Relaxed surfaces of Sc4Sb3Te (Cmmm)

Miller indices refer to the conventional cell with roughly a = 8.3 Å, b = 11.8 Å, c = 4.2 Å. A slab's termination, or an adsorbate's site, needn't be the most stable one. Unless it was free, the lattice is the bulk crystal's, which may come from another functional.

A (311) slab (30 Sb, 40 Sc and 10 Te atoms), relaxed in r2SCAN+rVV10:
80
Lattice="8.2845 0 0 4.1438 21.5226 0 0 0 26.1745" pbc="T T F"
Sb 5.185 6.284 7.341
Te 7.239 17.053 7.351
Sc 3.354 4.378 8.25
Sc 7.016 4.385 8.272
Sb 3.103 13.365 8.335
Sc 5.42 15.107 8.331
Sc 9.066 15.102 8.316
Sb 1.034 2.565 8.371
Sb 5.186 2.295 8.462
Sb 7.24 13.028 8.481
Sc 3.067 0.621 9.35
Sc 7.292 0.623 9.346
Sc 5.04 11.382 9.33
Sc 9.436 11.39 9.383
Sb 3.089 9.306 9.532
Te 5.169 20.067 9.55
Sb 9.341 20.115 9.54
Te 7.256 9.376 9.589
Sc 5.171 7.298 10.058
Sc 7.311 18.101 10.162
Sc 9.325 7.471 10.397
Sc 11.341 18.237 10.408
Sb 3.083 5.425 10.865
Sb 7.271 5.409 10.891
Sb 5.158 16.193 10.895
Sb 9.345 16.176 10.885
Sc 3.083 14.144 11.244
Sc 1.068 3.403 11.276
Sc 5.14 3.368 11.31
Sc 7.277 14.136 11.357
Sb 3.098 1.406 12.04
Te 5.174 12.172 12.047
Te 7.254 1.413 12.063
Sb 9.329 12.176 12.073
Sc 3.111 10.111 12.46
Sc 7.25 10.118 12.505
Sc 5.225 20.885 12.491
Sc 9.273 20.869 12.453
Sb 5.179 8.17 13.087
Sb 9.321 8.17 13.087
Sb 7.251 18.931 13.087
Sb 11.393 18.931 13.087
Sc 3.107 6.222 13.669
Sc 7.247 6.23 13.714
Sc 5.228 16.994 13.722
Sc 9.276 16.977 13.684
Sb 1.029 4.164 14.101
Te 5.184 4.169 14.128
Te 3.103 14.928 14.112
Sb 7.26 14.934 14.135
Sc 3.081 2.205 14.817
Sc 7.274 2.197 14.93
Sc 9.29 12.937 14.899
Sc 5.217 12.972 14.864
Sb 5.2 0.147 15.279
Sb 1.013 0.164 15.29
Sb 3.087 10.931 15.283
Sb 7.275 10.915 15.309
Sc 9.318 8.87 15.777
Sc 11.445 19.626 15.767
Sc 7.19 19.762 16.013
Sc 5.187 9.043 16.117
Te 3.101 6.964 16.586
Sb 7.268 7.034 16.642
Sb 5.161 17.748 16.635
Te 9.333 17.796 16.625
Sc 5.318 4.958 16.844
Sc 9.207 4.951 16.791
Sc 3.066 15.717 16.829
Sc 7.291 15.719 16.825
Sb 3.118 3.312 17.693
Sb 5.171 14.046 17.712
Sc 4.937 1.233 17.844
Sb 7.255 2.976 17.84
Sb 9.324 13.776 17.804
Sc 1.292 1.239 17.859
Sc 3.342 11.956 17.902
Sc 7.004 11.963 17.924
Sb 5.173 10.056 18.834
Te 7.263 20.81 18.823
